Relaxed structures from a DFT study of one Li atom on free-standing monolayer 1T-SnS2 with two S vacancies, one in each face and as close as they can be

They can include metastable forms and reference structures, such as a clean host or a free molecule. Learned potentials proposed many of the starting structures, and made any amorphous part.

A slab (LiS30Sn16, net moment 1 μB), relaxed in r2SCAN+rVV10:
47
Lattice="14.6204 0 0 -7.3102 12.6617 0 0 0 17" pbc="T T F"
S 1.056 2.786 6.233
S 11.707 2.659 6.443
S 4.743 2.678 6.533
S -0.879 5.795 6.51
S -4.431 12.006 6.503
S 2.865 5.893 6.558
S -0.799 12.1 6.641
S 8.277 2.635 6.699
S 10.016 5.843 6.67
S 6.45 5.893 6.717
S -2.737 8.927 6.656
S 0.994 8.959 6.684
S 4.63 9.1 6.908
S 8.193 9.124 6.929
S 2.924 11.999 6.853
Sn 13.764 1.427 7.414
Sn 2.851 1.572 7.746
Sn -2.689 4.704 7.931
Sn 1.009 4.706 7.859
Sn 10.102 1.526 8.135
Sn 6.442 1.552 8.115
Sn 4.618 4.743 8.079
Sn 8.224 4.764 8.132
Sn -0.887 7.872 8.07
Sn -2.707 11.071 8.069
Sn 2.754 7.846 8.173
Sn -4.535 7.925 8.199
Sn 0.903 11.04 8.179
Sn 6.432 7.946 8.335
Sn -6.269 11.221 8.499
Sn 4.408 10.917 8.685
S -0.817 3.383 9.199
S 2.736 3.668 9.407
S 4.598 0.517 9.502
S -2.667 6.712 9.524
S 0.9 6.69 9.496
S 8.242 0.521 9.604
S 6.436 3.677 9.58
S 10.197 3.659 9.569
S 4.561 6.761 9.647
S -0.928 9.981 9.569
S 11.848 0.503 9.712
S 8.305 6.798 9.69
S -4.372 9.954 9.717
S 2.537 9.856 9.832
S 6.283 9.93 9.944
Li 12.118 2.654 10.767

A slab (LiS30Sn16, net moment 1 μB), relaxed in r2SCAN+rVV10:
47
Lattice="14.6204 0 0 -7.3102 12.6617 0 0 0 17" pbc="T T F"
S 1.064 2.729 6.222
S 4.787 2.754 6.397
S 11.653 2.658 6.465
S -1.019 5.831 6.487
S 2.777 5.895 6.566
S -2.846 8.927 6.65
S -4.602 12.109 6.572
S -0.912 12.103 6.633
S 8.246 2.617 6.67
S 6.414 5.941 6.728
S 9.998 5.896 6.663
S 0.89 8.95 6.686
S 2.764 12.029 6.832
S 4.565 9.06 6.938
S 8.108 9.208 7.027
Sn 13.639 1.397 7.531
Sn 2.907 1.675 7.511
Sn 0.832 4.709 7.82
Sn 6.437 1.558 8.038
Sn 11.854 4.69 7.993
Sn 4.572 4.795 7.993
Sn 8.258 4.771 8.131
Sn -0.975 7.877 8.071
Sn -2.81 11.038 8.058
Sn 10.056 1.531 8.166
Sn 2.665 7.859 8.192
Sn 10.003 7.932 8.235
Sn 0.831 11.048 8.169
Sn 6.362 7.943 8.384
Sn 4.342 10.951 8.695
Sn -6.432 11.199 8.729
S -0.876 3.423 9.208
S 2.696 3.499 9.296
S 4.452 0.625 9.409
S -2.729 6.746 9.542
S 0.817 6.703 9.497
S 8.142 0.527 9.609
S 6.285 3.644 9.555
S 10.096 3.663 9.571
S -0.989 9.98 9.567
S 11.847 0.547 9.679
S 4.461 6.706 9.656
S 8.228 6.817 9.728
S 2.454 9.866 9.832
S -4.425 9.956 9.776
S 6.203 9.859 10.033
Li 4.438 2.626 10.778

A slab (LiS30Sn16, net moment 1 μB), relaxed in r2SCAN+rVV10:
47
Lattice="14.6204 0 0 -7.3102 12.6617 0 0 0 17" pbc="T T F"
S 1.067 2.858 6.334
S 11.646 2.709 6.576
S 4.686 2.703 6.695
S -0.948 5.841 6.678
S 2.817 5.93 6.75
S -4.532 12.014 6.689
S 8.211 2.652 6.826
S 9.987 5.881 6.837
S -2.788 8.964 6.824
S -0.872 12.129 6.792
S 6.419 5.926 6.918
S 0.947 8.983 6.85
S 2.848 12.036 7.01
S 4.606 9.14 7.126
S 8.124 9.128 7.102
Sn 13.737 1.508 7.476
Sn 2.788 1.642 7.918
Sn 0.92 4.72 8.031
Sn 11.889 4.716 8.141
Sn -0.934 7.895 8.236
Sn -2.727 11.093 8.24
Sn 6.402 1.588 8.27
Sn 10.05 1.578 8.262
Sn 4.577 4.775 8.252
Sn 8.223 4.758 8.317
Sn 0.85 11.074 8.326
Sn -4.566 7.926 8.374
Sn 2.692 7.866 8.366
Sn -6.238 11.234 8.521
Sn 6.393 7.948 8.558
Sn 4.322 10.929 8.876
S -0.848 3.395 9.319
S 2.69 3.698 9.572
S 4.549 0.541 9.651
S 6.384 3.695 9.743
S 10.117 3.676 9.703
S 0.837 6.714 9.671
S -2.708 6.756 9.71
S -0.97 10.009 9.735
S 8.215 0.548 9.756
S 11.893 0.484 9.846
S 4.508 6.781 9.843
S 8.274 6.826 9.878
S -4.43 9.999 9.857
S 2.442 9.879 10.005
S 6.13 9.897 10.25
Li 6.618 12.21 10.665

A slab (LiS30Sn16, net moment 1 μB), relaxed in r2SCAN+rVV10:
47
Lattice="14.6204 0 0 -7.3102 12.6617 0 0 0 17" pbc="T T F"
S 1.042 2.723 6.245
S 4.773 2.741 6.384
S 11.675 2.648 6.486
S -1.016 5.821 6.479
S 8.237 2.633 6.649
S 2.743 5.858 6.553
S 9.994 5.885 6.642
S -2.846 8.928 6.631
S 0.883 8.943 6.641
S -4.599 12.1 6.573
S -0.942 12.088 6.613
S 6.423 5.909 6.705
S 2.715 12.078 6.746
S 4.567 8.959 6.837
S 8.111 9.202 7.01
Sn 2.889 1.666 7.502
Sn 13.605 1.39 7.665
Sn 0.824 4.703 7.819
Sn 6.425 1.551 8.015
Sn 11.846 4.692 7.993
Sn 4.561 4.782 7.977
Sn -0.969 7.878 8.043
Sn -2.813 11.032 8.043
Sn 10.036 1.531 8.146
Sn 8.249 4.767 8.103
Sn 2.681 7.87 8.143
Sn 0.856 11.048 8.119
Sn 9.997 7.925 8.212
Sn 6.347 7.932 8.345
Sn 4.438 11.002 8.543
Sn 8.161 11.157 8.763
S -0.876 3.481 9.254
S 2.681 3.482 9.291
S 4.441 0.61 9.393
S 6.287 3.639 9.533
S 10.053 3.673 9.549
S 0.831 6.711 9.465
S -2.73 6.754 9.523
S -0.977 9.989 9.528
S 8.124 0.523 9.578
S 4.453 6.69 9.627
S 11.783 0.601 9.699
S 8.212 6.793 9.69
S 2.535 9.912 9.727
S -4.4 9.942 9.763
S 6.213 9.8 10.023
Li 4.444 2.619 10.755

A slab (LiS30Sn16, net moment 1 μB), relaxed in r2SCAN+rVV10:
47
Lattice="14.6204 0 0 -7.3102 12.6617 0 0 0 17" pbc="T T F"
Li -4.813 10.007 6.232
S 1.026 2.731 7.056
S 4.774 2.803 7.167
S 11.682 2.705 7.288
S -0.997 5.861 7.313
S -4.543 12.155 7.295
S 8.238 2.679 7.433
S 2.748 5.899 7.353
S -2.888 9.001 7.435
S 0.872 8.983 7.421
S -0.934 12.137 7.396
S 9.977 5.947 7.48
S 6.411 5.969 7.506
S 2.711 12.143 7.499
S 4.575 8.99 7.594
S 8.128 9.276 7.806
Sn 2.902 1.745 8.313
Sn 13.58 1.437 8.507
Sn 0.877 4.714 8.665
Sn 6.406 1.619 8.822
Sn 11.846 4.733 8.806
Sn 4.555 4.813 8.826
Sn 10.015 1.588 8.935
Sn 8.196 4.785 8.932
Sn -0.915 7.897 8.872
Sn 2.691 7.917 8.921
Sn -2.792 11.133 8.868
Sn 0.867 11.107 8.887
Sn 6.301 7.953 9.143
Sn 10 7.955 9.074
Sn 4.46 11.089 9.253
Sn -6.452 11.232 9.592
S 4.38 0.661 10.147
S -0.882 3.535 10.075
S 2.679 3.559 10.092
S 6.314 3.701 10.317
S 10.046 3.733 10.348
S -2.707 6.814 10.335
S 0.861 6.765 10.284
S -0.967 10.026 10.304
S 8.108 0.56 10.361
S 4.444 6.766 10.441
S 11.74 0.653 10.5
S 8.188 6.863 10.492
S 2.569 9.981 10.468
S -4.395 9.999 10.562
S 6.253 9.871 10.768

A slab (LiS30Sn16, net moment 1 μB), relaxed in r2SCAN+rVV10:
47
Lattice="14.6204 0 0 -7.3102 12.6617 0 0 0 17" pbc="T T F"
S 1.044 2.742 6.225
S 11.688 2.65 6.59
S -0.969 5.813 6.571
S 2.86 5.908 6.638
S -4.474 11.971 6.58
S 4.693 2.679 6.655
S -2.787 8.924 6.743
S 8.239 2.6 6.823
S 9.987 5.841 6.773
S 6.442 5.879 6.845
S 0.954 8.931 6.805
S -0.851 12.088 6.754
S 4.613 9.115 7.025
S 8.151 9.117 7.027
S 2.842 12 6.962
Sn 13.725 1.399 7.553
Sn 2.787 1.52 7.794
Sn 0.941 4.677 7.76
Sn 11.867 4.693 8.082
Sn 6.409 1.541 8.238
Sn 4.608 4.743 8.179
Sn -0.956 7.875 8.151
Sn -2.752 11.063 8.165
Sn 10.08 1.514 8.296
Sn 8.234 4.719 8.279
Sn 2.744 7.857 8.269
Sn 10.035 7.911 8.293
Sn 0.866 11.043 8.29
Sn 6.413 7.934 8.45
Sn -6.325 11.192 8.621
Sn 4.377 10.936 8.808
S -0.797 3.438 9.278
S 2.65 3.671 9.459
S 4.532 0.509 9.592
S -2.697 6.725 9.633
S 0.857 6.658 9.553
S 8.199 0.502 9.745
S 6.375 3.664 9.701
S 10.126 3.669 9.68
S -0.968 9.962 9.666
S 11.907 0.504 9.767
S 4.517 6.746 9.752
S 8.272 6.795 9.805
S -4.407 9.941 9.815
S 2.506 9.84 9.938
S 6.256 9.892 10.06
Li 0.811 4.542 10.775

A slab (S30Sn16), relaxed in r2SCAN+rVV10:
46
Lattice="14.6204 0 0 -7.3102 12.6617 0 0 0 17" pbc="T T F"
S 1.143 2.736 6.603
S 11.724 2.647 6.84
S 4.867 2.748 6.781
S -0.912 5.81 6.892
S 2.852 5.883 6.952
S -4.533 12.104 6.967
S -0.846 12.091 7.01
S 8.32 2.617 7.054
S 6.493 5.932 7.121
S 10.039 5.868 7.071
S -2.769 8.945 7.055
S 0.964 8.937 7.07
S 2.864 12 7.219
S 4.643 9.104 7.333
S 8.177 9.206 7.428
Sn 13.732 1.396 7.879
Sn 2.999 1.674 7.917
Sn 0.952 4.674 8.23
Sn -2.691 4.677 8.376
Sn 4.65 4.763 8.423
Sn 10.122 1.521 8.537
Sn 6.495 1.56 8.453
Sn 8.291 4.736 8.541
Sn -0.903 7.866 8.458
Sn 0.892 11.041 8.542
Sn -2.735 11.08 8.463
Sn 2.738 7.839 8.573
Sn -4.542 7.925 8.626
Sn 6.435 7.927 8.767
Sn 4.388 10.928 9.083
Sn -6.343 11.206 9.129
S -0.788 3.399 9.574
S 2.745 3.498 9.664
S 4.524 0.602 9.78
S 6.423 3.665 9.926
S 10.156 3.657 9.945
S -2.65 6.734 9.929
S 0.895 6.67 9.876
S -0.931 9.985 9.943
S 8.231 0.51 9.986
S 11.916 0.498 10.037
S 4.535 6.719 10.044
S 8.299 6.791 10.107
S 2.518 9.852 10.215
S -4.333 9.953 10.163
S 6.242 9.863 10.397
